Relaxed surfaces of La3Ag3Bi4 (I-43d)

Miller indices refer to the conventional cell with roughly a = 10.5 Å. A slab's termination, or an adsorbate's site, needn't be the most stable one. Unless it was free, the lattice is the bulk crystal's, which may come from another functional.

A (211) slab (18 Ag, 24 Bi and 18 La atoms), relaxed in r2SCAN with the first 20 atoms held:
60
Lattice="9.0205 0 0 0 14.7304 0 0 0 27.5193" pbc="T T F"
Bi 8.514 1.242 12.072
Bi 4.003 6.123 12.072
La 5.262 2.762 12.258
La 0.752 4.603 12.258
Ag 2.255 1.841 12.789
Ag 6.765 5.524 12.789
La 2.255 9.207 12.789
La 6.765 12.889 12.789
Ag 8.269 10.127 13.321
Ag 3.759 11.968 13.321
Bi 4.003 0 14.223
Bi 8.514 7.365 14.223
Bi 5.507 9.806 14.198
Bi 0.996 12.29 14.198
Ag 6.765 0.921 14.384
Ag 2.255 6.445 14.384
Bi 3.024 3.683 14.915
Bi 7.535 3.683 14.915
La 0.752 0.921 15.447
La 5.262 6.445 15.447
Bi 5.137 8.697 7.531
Bi 0.627 13.399 7.531
Ag 7.832 8.385 8.244
Ag 3.321 13.71 8.244
La 2.145 10.409 8.378
La 6.655 11.687 8.378
La 8.501 1.72 8.818
La 3.991 5.646 8.818
Ag 5.379 2.683 9.086
Ag 0.869 4.682 9.086
Bi 2.587 2.49 9.705
Bi 7.098 4.875 9.705
Bi 1.068 7.447 9.711
Bi 5.578 14.649 9.711
Ag 3.858 8.373 10.163
Ag 8.368 13.723 10.163
Bi 8.9 10.96 10.673
Bi 4.39 11.135 10.673
La 6.767 8.304 11.262
La 2.257 13.791 11.262
Bi 2.518 8.629 16.256
Bi 7.028 13.467 16.256
La 8.407 10.123 16.531
La 3.896 11.972 16.531
La 5.115 1.797 17
La 0.604 5.569 17
Ag 5.457 9.234 16.971
Ag 0.947 12.862 16.971
Ag 2.069 2.843 17.832
Ag 6.579 4.522 17.832
Bi 8.288 2.294 18.371
Bi 3.778 5.071 18.371
Bi 2.402 0.108 18.559
Bi 6.912 7.257 18.559
Ag 0.326 8.62 19.043
Ag 4.836 13.475 19.043
La 3.713 8.452 19.306
Bi 6.123 10.922 19.289
Bi 1.612 11.174 19.289
La 8.223 13.644 19.306

A (110) slab (12 Ag, 16 Bi and 12 La atoms), relaxed in r2SCAN:
40
Lattice="9.0205 0 0 -3.0068 8.5046 0 0 0 30.3704" pbc="T T F"
Bi 5.36 4.055 7.811
Ag -1.002 3.319 8.375
Ag 3.926 1.819 8.895
Bi 0.983 1.354 9.021
La 2.211 4.487 9.099
La -2.216 6.376 9.761
Bi 1.084 7.718 10.034
La 6.663 1.734 10.675
Ag 3.732 6.947 10.681
Bi 4.496 4.228 11.521
Bi -0.079 4.3 11.481
La 2.298 1.676 12.271
Ag -0.623 7.002 12.419
Bi 5.597 7.862 12.693
Ag -0.701 2.163 13.371
La 2.285 6.348 13.387
Bi 5.534 1.445 13.926
La 6.781 4.847 14.231
Ag 3.781 3.739 14.291
Bi 1.008 3.627 15.191
Bi -0.495 7.88 15.179
La 8.284 0.595 16.139
Ag 2.277 7.991 16.08
Bi 4.03 5.697 16.444
La 3.788 2.096 16.984
Ag -2.204 6.416 16.999
Bi 7.101 3.61 17.678
Ag 0.88 2.75 17.952
La 0.795 5.928 18.099
Bi 2.993 8.48 18.85
Bi 1.425 0.048 18.89
Ag 5.235 2.695 19.69
La 5.16 5.986 19.695
Bi 2.587 3.465 20.337
La -0.712 2.123 20.61
La 3.714 0.234 21.272
Bi -0.52 5.606 21.349
Ag 2.422 6.071 21.476
Ag -2.506 7.571 21.995
Bi 3.857 8.307 22.559

A (211) slab (18 Ag, 24 Bi and 18 La atoms), relaxed in r2SCAN with the first 24 atoms held:
60
Lattice="9.0205 0 0 0 14.7304 0 0 0 27.8654" pbc="T T F"
Ag 3.759 8.286 11.541
Ag 8.269 13.81 11.541
Bi 0.018 11.048 12.072
Bi 4.528 11.048 12.072
La 6.765 8.286 12.604
La 2.255 13.81 12.604
Bi 8.514 1.242 13.481
Bi 4.003 6.123 13.481
La 5.262 2.762 13.667
La 0.752 4.603 13.667
Ag 2.255 1.841 14.198
Ag 6.765 5.524 14.198
La 2.255 9.207 14.198
La 6.765 12.889 14.198
Ag 8.269 10.127 14.73
Ag 3.759 11.968 14.73
Bi 4.003 0 15.632
Bi 8.514 7.365 15.632
Bi 5.507 9.806 15.608
Bi 0.996 12.29 15.608
Ag 6.765 0.921 15.793
Ag 2.255 6.445 15.793
Bi 3.024 3.683 16.325
Bi 7.535 3.683 16.325
Bi 5.846 3.444 7.815
Bi 1.336 3.921 7.815
La 3.335 1.383 8.461
La 7.845 5.983 8.461
Bi 5.44 8.537 9.079
Bi 0.93 13.558 9.079
Ag 8.245 9.03 9.724
La 2.215 10.33 9.677
La 6.725 11.766 9.677
Ag 3.735 13.066 9.724
La 8.347 1.883 9.858
La 3.837 5.482 9.858
Ag 5.298 2.744 10.526
Ag 0.788 4.621 10.526
Bi 1.025 7.384 11.25
Bi 5.536 14.712 11.25
Bi 2.512 2.509 11.431
Bi 7.022 4.856 11.431
La 0.771 0.992 16.924
La 5.281 6.373 16.924
Bi 2.58 8.759 17.739
Bi 7.091 13.337 17.739
La 8.281 10.088 17.782
La 3.771 12.008 17.782
La 5.15 1.998 18.363
La 0.64 5.367 18.363
Ag 5.332 9.026 18.593
Ag 0.822 13.07 18.593
Ag 2.115 2.488 19.555
Bi 8.241 2.511 19.58
Bi 3.731 4.854 19.58
Ag 6.625 4.877 19.555
Ag 0.736 8.175 19.773
Ag 5.246 13.921 19.773
Bi 7.069 7.608 20.262
Bi 2.558 14.488 20.262

A (310) slab (24 Ag, 32 Bi and 24 La atoms), relaxed in r2SCAN with the first 32 atoms held:
80
Lattice="10.416 0 0 -5.208 16.4691 0 0 0 28.5472" pbc="T T F"
La -2.604 8.646 12.349
La 0 12.764 12.349
Bi 0.878 2.183 12.493
Bi 4.33 7.679 12.473
Bi 1.726 15.914 12.473
La 1.302 5.764 12.761
Ag 6.51 5.764 12.761
Bi 4.33 3.849 13.048
Bi 0.878 9.345 13.029
Bi -3.482 12.084 13.048
La 7.812 2.882 13.172
La 5.208 15.234 13.172
Ag 5.208 1.235 13.996
Ag 2.604 13.587 13.996
Bi -1.726 15.358 14.14
Ag -1.302 10.705 14.408
La 3.906 10.705 14.408
Bi -1.726 6.051 14.676
Ag 0 3.706 14.819
Ag 2.604 7.823 14.819
La 2.604 2.059 15.643
La 5.208 6.176 15.643
Bi 9.538 1.092 15.767
Bi 6.934 9.326 15.767
Bi 0.878 12.065 15.786
Ag -3.906 15.646 16.055
La 1.302 15.646 16.055
Bi 6.086 2.758 16.323
Bi 1.726 5.496 16.342
Bi 4.33 13.731 16.342
La 0 8.646 16.466
La -2.604 12.764 16.466
Ag 7.696 4.418 7.634
Bi 3.316 2.889 8.069
Ag 4.799 0.437 8.191
La -1.66 7.34 8.21
Ag 3.865 7.284 8.17
Bi 5.974 8.987 8.872
Bi -0.864 14.197 9.019
La 0.003 2.933 9.147
Bi 1.512 6.05 9.053
La 2.471 15.255 9.4
Bi 7.013 2.019 9.501
Bi -0.839 10.307 9.515
Ag 1.202 12.278 9.542
La -3.661 12.321 9.572
Bi -4.498 15.814 9.61
La 5.4 5.008 9.802
La 2.546 9.346 10.15
Ag 2.598 3.791 10.69
Ag -0.037 7.798 10.792
Bi 8.664 5.44 10.877
La 3.868 0.894 11.022
Ag 9.146 0.843 11.163
Bi 3.522 12.535 11.223
Ag 5.282 10.228 11.477
Ag -2.573 14.508 11.457
Ag 5.228 11.151 17.24
Ag 7.813 6.948 17.38
Bi 3.499 8.873 17.543
Ag 3.924 4.102 17.685
La 9.07 4.107 17.737
Bi -1.732 15.964 17.914
Ag 7.889 1.187 18.039
Ag -0.099 13.699 18.231
La 2.585 12.186 18.739
La 5.152 15.919 18.94
Bi 5.923 5.606 19.206
Ag 1.18 9.241 19.238
Bi 1.731 2.879 19.312
La 6.826 9.306 19.253
Bi -0.878 11.179 19.252
La 2.482 6.216 19.413
La 5.447 2.106 19.605
Bi 5.915 12.529 19.655
Bi 1.748 15.456 19.661
Bi -0.85 7.26 19.773
Ag 2.709 0.479 20.444
Ag -0.339 4.56 20.571
Bi 8.729 1.942 20.657

A (321) slab (24 Ag, 32 Bi and 24 La atoms), relaxed in r2SCAN with the first 29 atoms held:
80
Lattice="9.0205 0 0 -3.0068 22.5011 0 0 0 28.2885" pbc="T T F"
Bi 0.996 9.391 11.996
La 5.262 3.415 12.117
Ag -2.255 17.479 12.117
Bi 4.003 11.783 12.481
Ag 6.765 12.657 12.813
La 2.255 21.095 12.813
Bi 2.5 5.373 13.388
La 0.752 2.21 13.509
Ag -0.752 21.898 13.509
Ag 6.765 1.205 13.857
La -0.752 6.831 13.857
La 0.752 12.456 13.857
Bi -1.486 15.269 13.857
Bi 3.024 15.269 13.857
Ag 2.255 18.081 13.857
Bi -0.507 19.016 13.873
Ag 5.262 5.826 14.205
La 3.759 8.639 14.205
Bi 7.01 10.167 14.31
Bi 5.507 21.417 14.31
Bi 4.003 1.355 14.779
Ag 0.752 9.442 14.901
La 5.262 17.88 14.901
Bi 7.01 3.747 15.265
Ag 0.752 4.621 15.597
La 5.262 13.059 15.597
Bi 2.5 19.838 16.171
Ag 2.255 13.862 16.293
La 0.752 16.675 16.293
Bi 5.247 21.756 7.629
Ag -1.126 21.158 8.388
Bi 3.705 3.623 8.542
La 5.145 0.238 8.781
La 0.647 1.901 8.989
Ag 6.439 3.432 9.22
Ag 3.782 20.051 9.354
Bi 0.897 19.703 9.756
La 2.487 6.421 10.27
Bi -0.712 13.432 10.425
Bi -0.455 4.535 10.827
Ag -0.63 7.352 10.777
La 6.939 10.285 11.021
Bi 2.876 0.71 11.092
Bi 7.367 0.756 11.115
Ag 2.326 3.522 11.131
Ag 3.777 9.274 11.155
La -2.484 20.594 11.161
Bi 5.572 7.042 11.294
Ag 2.053 13.714 11.314
La 5.209 14.868 11.382
Bi 4.054 18.08 11.381
La 0.725 16.646 11.46
Bi 1.353 7.235 16.648
Ag 5.176 9.949 16.643
La 3.752 4.472 16.731
Bi 5.994 7.155 16.688
La -0.604 21.299 16.652
Bi 2.525 11.017 16.787
Ag 6.73 15.612 16.805
Ag 5.48 20.32 16.927
La 6.9 0.58 16.997
Bi -0.565 13.303 17.012
Bi 1.025 2.132 17.063
La -0.757 9.905 17.53
Bi 3.909 15.915 17.506
Ag 3.96 1.405 17.618
Bi -2.054 18.098 18.145
La 8.133 4.79 18.286
La 3.526 8.285 18.82
Ag 0.437 19.304 18.752
La 3.796 19.108 19.107
Ag 5.323 5.828 19.547
Bi -2.87 21.527 19.542
Bi 5.395 3.005 19.613
Ag 0.289 7.36 19.624
Bi 1.631 21.795 19.58
Ag 7.775 1.498 19.825
Bi 2.332 5.3 19.897
La 2.201 1.673 20.081
Bi 6.696 8.329 20.085

A (111) slab (24 Ag, 32 Bi and 24 La atoms), relaxed in r2SCAN with the first 30 atoms held:
80
Lattice="14.7304 0 0 7.3652 12.7569 0 0 0 26.9332" pbc="T T F"
Bi 7.365 4.252 11.596
Ag 15.651 2.658 12.33
La 15.651 5.847 12.33
La 11.968 9.036 12.33
Ag 9.207 10.631 12.33
La 16.572 10.631 12.33
Ag 19.334 12.225 12.33
Bi 9.806 1.409 12.575
Bi 3.683 3.56 12.575
Bi 8.607 7.788 12.575
Bi 0 0 13.099
La 6.445 1.595 13.834
La 10.127 4.784 13.834
La 5.524 6.378 13.834
Ag 12.889 6.378 13.834
Ag 17.492 7.973 13.834
Ag 13.81 11.162 13.834
Bi 13.489 3.535 14.078
Bi 19.655 9.914 14.078
Bi 11.048 12.065 14.078
Bi 14.73 8.505 14.603
La 11.968 0.532 15.337
La 1.841 2.126 15.337
Ag 9.207 2.126 15.337
Ag 4.603 3.721 15.337
Ag 8.286 6.91 15.337
La 8.286 10.099 15.337
Bi 17.171 5.661 15.582
Bi 11.048 7.812 15.582
Bi 15.972 12.04 15.582
Ag 2.553 1.108 7.849
Ag 12.494 1.657 7.849
Bi 5.279 1.839 7.848
Bi 10.499 3.652 7.848
Bi 6.318 7.266 7.848
Ag 7.048 9.992 7.849
Bi 14.73 8.505 7.871
La 13.413 5.245 8.139
La 18.212 8.994 8.139
La 12.566 11.275 8.139
Bi 0 0 8.508
Ag 16.324 6.504 9.248
Ag 12.201 8.126 9.248
Ag 15.667 10.885 9.248
Bi 15.861 3.606 9.425
Bi 9.923 9.975 9.425
Bi 18.407 11.932 9.425
La 8.426 1.501 9.46
La 4.452 4.709 9.46
La 9.217 6.547 9.46
Ag 5.522 2.049 10.757
Ag 10.195 3.758 10.757
Ag 6.378 6.95 10.757
La 2.721 0.508 10.876
La 12.93 2.103 10.876
La 6.444 10.146 10.876
Bi 12.29 5.788 11.076
Bi 18.304 7.75 11.076
Bi 13.597 11.976 11.076
Bi 7.365 4.252 16.183
La 13.902 5.784 16.757
La 17.501 9.147 16.757
La 12.789 10.582 16.757
Bi 5.035 1.437 17.214
Ag 13.698 2.64 17.225
Bi 10.969 3.642 17.214
Bi 6.092 7.679 17.214
Ag 20.326 10.543 17.225
Ag 10.168 12.332 17.225
Bi 0 0 17.389
La 8.509 1.432 18.123
La 4.351 4.672 18.123
La 9.236 6.653 18.123
Bi 16.063 3.598 18.55
Ag 16.37 6.467 18.482
Ag 12.146 8.103 18.482
Bi 9.815 9.804 18.55
Ag 15.675 10.943 18.482
Bi 18.314 12.112 18.55
Bi 14.73 8.505 19.404

A (411) slab (30 Ag, 40 Bi and 30 La atoms), relaxed in r2SCAN with the first 38 atoms held:
100
Lattice="14.7304 0 0 -7.3652 15.624 0 0 0 28.5291" pbc="T T F"
Ag 0.921 6.076 12.116
La -4.603 13.888 12.116
Bi 7.365 4.35 12.438
Ag 11.968 0 12.73
La 6.445 7.812 12.73
Bi 12.29 2.897 12.823
Bi 3.683 5.48 12.837
Bi 8.607 10.709 12.823
Ag -1.841 12.586 13.037
La 5.524 12.586 13.037
Ag 6.445 1.736 13.344
La -2.762 9.548 13.344
Bi 0 0.01 13.665
La 0.921 3.472 13.958
Ag 2.762 11.284 13.958
Bi 3.683 1.14 14.065
Bi -1.242 6.369 14.05
Bi 2.441 14.181 14.05
La 1.841 8.246 14.265
Ag 9.207 8.246 14.265
La 10.127 5.208 14.571
Ag 8.286 13.02 14.571
Bi 0 11.294 14.893
Ag 4.603 6.944 15.185
La -0.921 14.756 15.185
Bi 8.607 2.029 15.278
Bi 4.924 9.841 15.278
Bi -3.683 12.424 15.292
Ag -1.841 3.906 15.492
La 5.524 3.906 15.492
La 11.968 0.868 15.799
Ag -0.921 8.68 15.799
Bi 7.365 6.954 16.12
Ag 2.762 2.604 16.413
La 8.286 10.416 16.413
Bi 2.441 5.501 16.506
Bi -3.683 8.084 16.52
Bi 6.123 13.313 16.506
Bi 1.187 12.665 7.642
Ag 4.201 1.804 7.948
Bi 5.291 4.433 7.892
Ag 5.599 14.301 8.202
Bi 7.142 1.846 8.44
La -1.85 14.379 8.485
La 4.112 11.473 8.838
Ag 0.805 10.25 8.928
Bi 2.18 0.173 8.964
Bi 6.124 8.133 9.011
Bi 11.116 3.049 9.149
La 8.303 4.844 9.09
Ag -4.687 13.001 9.145
Ag 0.971 14.721 9.648
La 9.062 9.867 9.698
La 2.907 6.964 9.863
Bi 7.307 12.805 9.871
Bi -2.507 11.485 10.186
La 13.746 1.143 10.281
Bi 1.185 3.843 10.268
Ag -2.705 8.617 10.329
Bi 3.672 14.393 10.34
Ag 5.58 5.658 10.518
La -1.791 5.417 10.739
La 4.582 2.645 10.902
Ag 6.287 10.325 10.944
Bi 0.028 8.571 11.035
Bi 9.851 7.163 11.487
La 0.908 12.173 11.482
Ag 10.124 4.3 11.565
Bi 3.539 9.85 11.595
Bi -1.197 15.064 11.618
Ag 1.851 1.31 11.711
La 9.212 1.344 11.773
Ag 1.878 15.089 16.729
La -5.577 15.179 16.68
Ag 8.279 4.337 17.006
La 2.784 12.092 17.108
Bi 0.122 2.668 17.503
La -0.688 6.031 17.59
La -1.818 11.108 17.724
Bi 4.899 1.253 17.82
Ag -2.841 14.063 17.802
Bi 11.056 3.916 17.881
Ag 5.553 10.652 17.915
Bi 0.947 9.021 17.983
La 4.16 7.873 18.259
Ag 13.576 0.323 18.403
Bi -0.083 13.981 18.627
La 8.277 1.637 18.683
La 9.127 6.668 18.833
Ag 10.086 9.791 18.78
Bi -5.005 12.624 19.012
Bi 3.585 15.055 19.104
La 3.146 3.745 19.207
Bi 6.328 4.538 19.254
Ag 1.15 11.581 19.592
La 6.197 12.941 19.794
Ag 1.729 6.51 19.861
Bi 7.463 9.714 19.957
Bi 3.81 10.644 20.211
Ag 6.42 7.148 20.33

A (310) slab (48 Ag, 64 Bi and 48 La atoms), relaxed in r2SCAN:
160
Lattice="10.416 0 0 0 32.9383 0 0 0 28.8153" pbc="T T F"
Ag 7.681 4.482 7.608
Bi 3.195 2.877 8.083
Ag 4.741 0.44 8.16
Ag 3.81 7.29 8.181
Ag 10.161 16.901 8.239
Bi 8.846 19.534 8.218
La 8.749 7.365 8.293
Ag 2.814 21.003 8.391
Bi 5.931 8.963 8.866
Bi 9.615 14.184 8.947
Bi 4.387 30.628 8.947
Bi 1.474 6.097 9.13
La 10.32 3.021 9.159
La 5.57 19.35 9.231
Bi 7.063 22.443 9.178
Bi 0.727 25.351 9.171
La 2.518 15.255 9.431
La 7.622 31.765 9.409
Bi 6.962 2.047 9.504
La 6.832 12.221 9.515
Ag 1.256 12.278 9.507
Bi 5.975 15.828 9.548
Bi 1.797 18.611 9.492
Bi 4.371 26.72 9.485
La 1.62 28.558 9.49
Ag 6.436 28.656 9.495
Bi 9.633 10.304 9.571
Bi 0.619 32.289 9.566
La 5.393 5.017 9.819
La 0.029 22.009 9.95
La 7.844 25.691 10.155
La 2.537 9.309 10.253
Ag 5.14 24.18 10.431
Ag 2.549 3.849 10.694
Ag 10.358 7.821 10.924
Ag 7.989 20.289 10.858
La 3.82 0.924 10.984
Bi 8.625 5.485 10.966
Bi 3.537 21.928 10.95
Ag 4.013 17.38 11.106
La 9.171 17.372 11.078
Ag 9.117 0.897 11.153
Bi 3.584 12.493 11.151
Bi 8.736 28.976 11.183
Ag 7.904 14.511 11.344
Ag 2.613 30.98 11.27
Ag 5.336 10.165 11.481
Ag 0.056 26.716 11.605
La 2.685 25.121 12.188
La 5.161 29.207 12.232
La 10.398 12.716 12.302
Bi 0.835 2.272 12.498
La 7.815 8.602 12.536
Bi 1.796 15.99 12.496
Bi 6.188 18.71 12.518
Bi 6.919 32.428 12.513
Bi 4.339 7.666 12.608
Bi 9.6 24.182 12.674
Ag 6.464 5.746 12.844
Ag 1.369 22.287 12.841
La 6.528 22.318 12.79
La 1.268 5.773 12.883
Bi 6.994 12.089 12.94
Bi 1.783 28.586 12.936
Bi 4.295 3.86 13.017
La 0.031 31.724 13.049
La 5.305 15.266 13.064
La 2.659 19.376 13.147
Bi 9.654 20.356 13.141
Bi 6.109 25.734 13.07
La 7.769 2.879 13.184
Bi 0.858 9.331 13.21
Ag 2.652 13.554 13.79
Ag 7.847 30.028 13.815
Ag 5.105 1.242 13.941
Bi 8.733 15.337 14.048
Ag 0.017 17.691 13.994
Bi 3.407 31.838 13.983
Ag 3.885 27.123 14.342
La 3.899 10.699 14.375
La 9.107 27.18 14.44
Ag 9.093 10.756 14.473
Bi 8.615 6.041 14.833
Ag 5.225 20.188 14.821
Bi 3.525 22.542 14.767
Ag 10.313 3.699 14.875
Ag 2.639 7.851 15.001
Ag 7.86 24.325 15.025
La 2.561 2.061 15.631
Bi 6.066 28.548 15.606
Bi 0.901 12.145 15.745
Bi 4.446 17.523 15.674
La 7.867 18.504 15.668
Bi 9.503 1.081 15.799
La 5.239 6.155 15.766
La 0.097 22.613 15.752
Bi 6.991 9.293 15.879
Bi 1.786 25.79 15.875
La 6.476 32.106 15.932
La 1.32 15.561 16.025
Ag 6.577 15.592 15.975
Ag 1.256 32.133 15.971
Bi 4.392 13.697 16.141
Bi 9.547 30.213 16.208
Bi 6.043 2.669 16.317
Bi 1.711 5.451 16.302
Bi 0.98 19.169 16.298
Bi 7.004 21.889 16.319
La 2.607 29.277 16.279
La 5.19 25.163 16.513
La 10.369 8.672 16.583
La 7.893 12.758 16.628
Ag 5.264 11.163 17.211
Ag 0.128 27.714 17.334
Ag 7.821 6.899 17.545
Ag 2.696 23.368 17.471
Bi 3.528 8.903 17.632
Ag 3.909 4.044 17.663
La 3.963 20.507 17.737
Ag 9.221 20.499 17.709
Bi 8.792 25.386 17.664
La 9.028 4.017 17.832
Bi 3.417 32.394 17.849
Bi 8.745 15.951 17.865
Ag 5.15 30.058 17.891
Ag 2.781 17.59 17.957
Ag 7.757 1.092 18.121
Ag 10.348 13.699 18.385
La 7.745 28.57 18.562
La 2.636 12.188 18.661
La 5.237 15.87 18.866
La 0.185 32.862 18.996
Bi 5.827 5.59 19.249
Bi 4.425 27.575 19.245
Bi 1.754 2.894 19.311
Ag 1.228 9.223 19.32
La 6.828 9.321 19.325
Bi 9.579 11.159 19.33
Bi 7.005 19.268 19.323
Bi 0.767 22.051 19.267
Ag 6.464 25.601 19.308
La 1.624 25.658 19.301
La 2.414 6.114 19.407
La 7.726 22.624 19.384
Bi 5.935 12.528 19.644
Bi 1.855 15.436 19.637
La 0.362 18.529 19.585
La 5.112 1.92 19.657
Bi 6.682 31.782 19.685
Bi 9.595 7.251 19.868
Bi 4.407 23.695 19.868
Bi 0.723 28.916 19.95
Ag 8.022 16.876 20.425
La 3.541 30.514 20.522
Bi 3.638 18.345 20.597
Ag 4.953 20.978 20.576
Ag 9.018 30.589 20.635
Bi 8.403 2.064 20.732
Ag 9.949 4.5 20.655
Ag 2.473 0.458 21.207
